Relaxed surfaces of MgS (Pnma)

Miller indices refer to the conventional cell with roughly a = 14.1 Å, b = 4.1 Å, c = 6.3 Å. A slab's termination, or an adsorbate's site, needn't be the most stable one. Unless it was free, the lattice is the bulk crystal's, which may come from another functional.

A (001) slab (16 Mg and 16 S atoms), relaxed in r2SCAN with the first 16 atoms held:
32
Lattice="4.1012 0 0 0 14.1108 0 0 0 24.9765" pbc="T T F"
Mg 3.076 0.672 10.388
Mg 1.025 4.129 10.361
S 3.076 10.05 10.667
S 1.025 13.514 10.715
S 3.076 2.995 11.109
S 1.025 6.459 11.061
Mg 3.076 7.727 11.388
Mg 1.025 11.185 11.415
Mg 3.076 2.926 13.562
Mg 1.025 6.384 13.588
S 3.076 7.652 13.916
S 1.025 11.116 13.868
S 3.076 0.597 14.261
S 1.025 4.061 14.31
Mg 3.076 9.982 14.616
Mg 1.025 13.439 14.589
S 1.025 11.139 7.412
S 3.076 7.665 7.815
S 3.076 0.63 7.875
Mg 3.076 2.966 7.858
S 1.025 4.211 7.926
Mg 3.076 10.089 8.104
Mg 1.025 13.343 8.182
Mg 1.025 6.698 8.259
Mg 3.076 7.413 16.717
Mg 3.076 0.767 16.794
Mg 1.025 4.021 16.872
S 3.076 9.9 17.05
Mg 1.025 11.145 17.119
S 1.025 13.481 17.101
S 1.025 6.446 17.161
S 3.076 2.972 17.565

A (001) slab (16 Mg and 16 S atoms), relaxed in r2SCAN:
32
Lattice="4.1012 0 0 0 14.1108 0 0 0 28.1772" pbc="T T F"
S 1.025 6.68 7.37
Mg 1.025 4.316 7.711
S 3.076 3.186 7.986
Mg 3.076 7.098 8.431
Mg 3.076 2.963 10.365
S 1.025 11.128 10.612
S 3.076 7.618 10.8
S 3.076 0.604 11.149
S 1.025 4.092 11.209
Mg 1.025 13.391 11.244
Mg 3.076 10.088 11.29
Mg 1.025 6.517 11.538
Mg 3.076 0.672 13.589
Mg 1.025 3.997 13.676
S 3.076 9.989 13.775
S 1.025 6.457 14.081
S 1.025 13.512 14.097
S 3.076 2.934 14.402
Mg 1.025 11.052 14.501
Mg 3.076 7.727 14.588
Mg 1.025 13.572 16.639
Mg 3.076 3.033 16.888
Mg 1.025 6.336 16.933
S 3.076 7.66 17.028
S 1.025 11.148 16.969
S 3.076 0.563 17.377
S 1.025 4.072 17.565
Mg 3.076 10.018 17.812
Mg 3.076 0.043 19.746
S 3.076 10.241 20.191
Mg 1.025 11.372 20.466
S 1.025 13.735 20.807

A (100) slab (8 Mg and 8 S atoms), relaxed in r2SCAN with the first 8 atoms held:
16
Lattice="4.1012 0 0 0 6.4015 0 0 0 26.1761" pbc="T T F"
Mg 1.025 2.127 10.758
S 1.025 4.58 10.826
S 3.076 1.379 11.892
Mg 3.076 5.328 11.961
Mg 3.076 2.101 14.215
S 3.076 4.628 14.29
S 1.025 1.773 15.484
Mg 1.025 4.301 15.558
S 3.076 4.964 7.208
Mg 3.076 0.81 7.73
S 1.025 1.858 8.337
Mg 1.025 4.365 8.316
Mg 1.025 1.13 17.89
S 1.025 5.034 17.886
Mg 3.076 4.004 18.6
S 3.076 1.729 19.033

A (102) slab (32 Mg and 32 S atoms), relaxed in r2SCAN with the first 24 atoms held:
64
Lattice="4.1012 0 0 0 28.9386 0 0 0 26.5393" pbc="T T F"
S 1.025 20.248 11.026
Mg 3.076 2.314 11.072
S 3.076 4.739 11.262
S 1.025 1.15 11.673
S 3.076 16.86 11.745
S 1.025 13.27 12.156
Mg 1.025 15.695 12.345
S 3.076 26.7 12.392
Mg 1.025 8.593 12.93
Mg 1.025 27.972 12.87
S 3.076 9.903 12.969
Mg 3.076 12.329 13.136
Mg 1.025 20.858 13.403
S 1.025 23.284 13.57
Mg 3.076 24.594 13.609
Mg 3.076 5.215 13.669
S 1.025 6.487 14.148
Mg 3.076 17.492 14.194
S 3.076 19.917 14.383
S 1.025 16.327 14.794
S 3.076 3.098 14.867
S 1.025 28.447 15.277
Mg 1.025 1.934 15.467
S 3.076 12.938 15.513
S 1.025 21.927 7.112
S 1.025 5.117 7.879
Mg 3.076 22.831 7.873
Mg 3.076 3.951 8.02
Mg 1.025 19.818 8.199
S 3.076 18.56 8.357
S 3.076 1.631 8.636
S 1.025 15.077 8.949
S 1.025 26.97 8.922
Mg 3.076 16.167 9.047
Mg 1.025 0.428 9.227
S 3.076 11.561 9.247
Mg 1.025 12.735 9.642
Mg 3.076 26.318 9.961
S 3.076 23.714 10.104
Mg 1.025 5.692 10.206
Mg 3.076 9.414 10.162
S 1.025 8.145 10.509
Mg 3.076 19.035 10.764
Mg 1.025 22.877 11.044
Mg 3.076 10.31 15.495
Mg 1.025 14.151 15.776
S 3.076 25.041 16.03
Mg 3.076 27.495 16.334
S 1.025 9.473 16.435
Mg 1.025 23.773 16.377
Mg 1.025 6.869 16.579
Mg 3.076 20.451 16.897
Mg 3.076 3.82 17.313
S 1.025 21.626 17.293
Mg 1.025 17.02 17.492
S 3.076 6.217 17.617
S 3.076 18.11 17.59
S 1.025 2.617 17.903
S 1.025 14.627 18.182
Mg 3.076 13.368 18.34
Mg 1.025 0.298 18.519
Mg 1.025 10.356 18.666
S 3.076 28.069 18.66
S 3.076 11.26 19.427

A (101) slab (16 Mg and 16 S atoms), relaxed in r2SCAN with the first 10 atoms held:
32
Lattice="4.1012 0 0 0 15.495 0 0 0 25.9413" pbc="T T F"
S 3.076 11.525 11.109
Mg 1.025 10.235 11.335
S 1.025 2.691 11.603
Mg 3.076 7.075 12.739
S 1.025 8.418 12.952
S 3.076 15.012 12.99
Mg 1.025 0.859 13.202
S 3.076 5.243 14.339
Mg 3.076 13.194 14.606
S 1.025 11.904 14.832
S 3.076 12.261 7.053
Mg 1.025 13.278 7.658
S 3.076 2.557 8.449
Mg 3.076 10.583 8.754
S 1.025 9.264 8.986
Mg 1.025 1.642 9.245
S 1.025 14.654 9.62
Mg 1.025 7.046 9.786
S 3.076 6.07 10.475
Mg 3.076 3.554 10.643
Mg 3.076 13.955 10.746
Mg 1.025 9.474 15.196
Mg 1.025 4.38 15.298
S 1.025 1.864 15.466
Mg 3.076 0.888 16.155
S 3.076 8.775 16.321
Mg 3.076 6.292 16.696
S 3.076 14.165 16.955
Mg 1.025 12.846 17.187
S 1.025 5.377 17.492
Mg 3.076 10.151 18.284
S 1.025 11.168 18.889
